Relaxed surfaces of CaHf2Ir3 (P4/mmm)

Miller indices refer to the conventional cell with roughly a = 3.2 Å, c = 10.7 Å. A slab's termination, or an adsorbate's site, needn't be the most stable one. Unless it was free, the lattice is the bulk crystal's, which may come from another functional.

A (001) slab (CaHf2Ir3, net moment 1 μB), relaxed in r2SCAN with the first 3 atoms held:
6
Lattice="3.2138 0 0 0 3.2138 0 0 0 23.5712" pbc="T T F"
Ir 1.607 1.607 9.655
Hf 0 0 11.121
Ir 1.607 1.607 12.858
Ca 0 0 7.701
Hf 0 0 14.601
Ir 1.607 1.607 15.958
